Relaxed crystal structures

BaGeO3 (P63/mmc), relaxed in r2SCAN+rVV10:
{"group": "P6_3/mmc", "cell": {"a": 5.722, "c": 4.902}, "sites": [["Ba", "2c", "1/3", "2/3", 0.25], ["Ge", "2a", 0, 0, 0], ["O", "6h", 0.852, 0.704, 0.25]]}
